Relaxed structures: I4/mmm WSi2(001) on R-3m LaCuO2(01-12)

7 cells of WSi2(001) on 3 of LaCuO2(01-12), with [120] along [20-2-1]; the film is strained by +1.1% and −4.2% in the plane and +0.7% along its normal. The learned potential PET-MAD placed the film on the substrate, for up to three pairs of terminations. DFT then relaxed up to 6 Å on each side of the interface, with the rest of the substrate held and the rest of the film rigid, and the same atoms of each slab alone.

The interface (18 Cu, 18 La, 36 O, 42 Si and 21 W atoms), relaxed in r2SCAN+rVV10:
135
Lattice="3.8319 6.0539 0 -7.6638 6.0539 0 0 0 43.2" pbc="T T F"
O -3.828 4.649 7.215
O 0.004 4.649 7.215
O -3.828 10.703 7.215
La -5.744 5.849 7.699
La -1.912 5.849 7.699
La 1.919 5.849 7.699
Cu 0.007 2.964 7.79
Cu -3.825 9.018 7.79
Cu 0.007 9.018 7.79
O 0.005 1.242 8.294
O -3.827 7.296 8.294
O 0.005 7.296 8.294
O -5.743 5.856 10.049
O -1.911 5.856 10.049
O 1.921 5.856 10.049
La 0 1.182 10.693
Cu -1.912 4.185 10.719
Cu 1.92 4.185 10.719
La -3.832 7.236 10.693
La 0 7.236 10.693
Cu -1.912 10.239 10.719
O -1.915 2.508 11.363
O -5.747 8.562 11.363
O -1.915 8.562 11.363
O 0 1.064 13.127
O -3.832 7.118 13.127
O 0 7.118 13.127
La -1.916 2.416 13.784
Cu -3.832 5.443 13.784
Cu 0 5.443 13.784
La -5.748 8.47 13.784
La -1.916 8.47 13.784
Cu -3.832 11.497 13.784
O -3.832 3.768 14.442
O 0 3.768 14.442
O -3.832 9.822 14.442
O -1.916 2.276 16.216
O -5.748 8.33 16.216
O -1.916 8.33 16.216
La -3.832 3.628 16.873
La 0 3.628 16.873
Cu -5.748 6.655 16.873
Cu -1.916 6.655 16.873
Cu 1.916 6.655 16.873
La -3.832 9.682 16.873
O -5.748 4.981 17.531
O -1.916 4.981 17.531
O 1.916 4.981 17.531
O -3.816 3.503 19.298
O 0.01 3.482 19.336
O -3.854 9.584 19.304
La 1.904 4.925 19.927
Cu -3.872 7.9 19.882
Cu -0.028 7.884 19.889
Cu 0.064 1.815 20.01
La -5.733 4.801 19.988
La -1.914 4.809 20.035
O -3.861 6.244 20.544
O -0.054 6.254 20.589
O 0.072 0.148 20.689
O 1.806 4.833 22.25
O -5.563 4.668 22.407
O -2.009 5.009 22.43
La -3.891 6.351 22.919
La -0.023 6.351 23
Cu 1.553 3.303 23.126
La -3.783 11.835 23.059
O -6.376 7.759 23.947
O -2.037 7.393 23.997
O 2.073 6.803 24.095
Cu -2.028 4.061 24.152
Cu -1.609 9.834 24.161
Si -3.461 2.969 25.531
Si -3.784 9.776 25.487
Si 1.231 1.98 25.62
Si -0.379 4.709 25.606
Si -4.966 5.555 25.709
Si 2.115 6.526 25.712
Si -2.107 7.327 25.655
W -1.079 2.592 26.983
W 1.697 4.246 26.953
W -2.695 5.115 26.951
W -7.161 5.99 26.99
W 0.013 6.876 27.006
W -4.325 7.713 26.991
W -1.647 9.471 26.953
Si 1.099 2.103 28.247
Si -3.276 2.971 28.226
Si -0.501 4.722 28.225
Si -4.903 5.559 28.247
Si -3.814 9.877 28.223
Si 2.197 6.44 28.272
Si -2.162 7.296 28.275
Si -1.075 2.548 29.561
Si 1.666 4.264 29.559
Si -2.713 5.13 29.562
Si -7.097 5.999 29.563
Si 0.023 6.869 29.576
Si -4.361 7.736 29.568
Si -1.622 9.459 29.578
W 1.116 2.108 30.882
W -3.263 2.973 30.882
W -0.526 4.703 30.882
W -4.905 5.567 30.882
W 2.211 6.432 30.882
W -2.168 7.297 30.882
W -3.81 9.892 30.882
Si -1.073 2.538 32.184
Si 1.664 4.268 32.184
Si -2.715 5.133 32.184
Si -7.094 5.998 32.184
Si 0.022 6.863 32.184
Si -4.357 7.728 32.184
Si -1.62 9.457 32.184
Si 1.119 2.105 33.499
Si -3.26 2.97 33.499
Si -0.523 4.7 33.499
Si -4.903 5.565 33.499
Si 2.214 6.43 33.499
Si -2.165 7.294 33.499
Si -3.808 9.889 33.499
W -1.072 2.539 34.744
W 1.665 4.269 34.744
W -2.714 5.134 34.744
W -7.093 5.999 34.744
W 0.023 6.864 34.744
W -4.356 7.729 34.744
W -1.619 9.458 34.744
Si 1.12 2.106 36.068
Si -3.26 2.971 36.068
Si -0.522 4.701 36.068
Si -4.902 5.566 36.068
Si 2.215 6.431 36.068
Si -2.165 7.295 36.068
Si -3.807 9.89 36.068

The strained slab of I4/mmm WSi2(001) alone (42 Si and 21 W atoms), relaxed in r2SCAN+rVV10:
63
Lattice="3.8319 6.0539 0 -7.6638 6.0539 0 0 0 24" pbc="T T F"
Si 1.128 2.195 6.824
Si -3.251 3.06 6.824
Si -0.514 4.789 6.825
Si -4.893 5.654 6.824
Si 2.223 6.519 6.824
Si -2.156 7.384 6.824
Si -3.799 9.978 6.825
W -1.062 2.627 8.102
W 1.676 4.357 8.102
W -2.704 5.222 8.102
W -7.083 6.086 8.102
W 0.033 6.951 8.102
W -4.346 7.816 8.102
W -1.609 9.546 8.102
Si 1.128 2.194 9.374
Si -3.251 3.059 9.374
Si -0.514 4.789 9.374
Si -4.893 5.654 9.374
Si 2.223 6.519 9.374
Si -2.156 7.383 9.374
Si -3.798 9.978 9.374
Si -1.06 2.624 10.692
Si 1.677 4.354 10.692
Si -2.703 5.219 10.692
Si -7.082 6.084 10.692
Si 0.035 6.949 10.692
Si -4.345 7.814 10.692
Si -1.608 9.543 10.692
W 1.13 2.192 11.999
W -3.25 3.057 11.999
W -0.512 4.787 11.999
W -4.892 5.651 11.999
W 2.224 6.516 11.999
W -2.155 7.381 11.999
W -3.797 9.976 11.999
Si -1.059 2.622 13.302
Si 1.678 4.352 13.302
Si -2.701 5.217 13.302
Si -7.081 6.082 13.302
Si 0.036 6.947 13.302
Si -4.344 7.811 13.302
Si -1.607 9.541 13.302
Si 1.132 2.189 14.617
Si -3.247 3.054 14.617
Si -0.51 4.784 14.617
Si -4.889 5.649 14.617
Si 2.227 6.513 14.617
Si -2.152 7.378 14.617
Si -3.794 9.973 14.617
W -1.058 2.623 15.862
W 1.679 4.353 15.862
W -2.7 5.218 15.862
W -7.08 6.083 15.862
W 0.037 6.948 15.862
W -4.343 7.812 15.862
W -1.606 9.542 15.862
Si 1.133 2.19 17.186
Si -3.246 3.055 17.186
Si -0.509 4.785 17.186
Si -4.888 5.65 17.186
Si 2.228 6.514 17.186
Si -2.151 7.379 17.186
Si -3.793 9.974 17.186
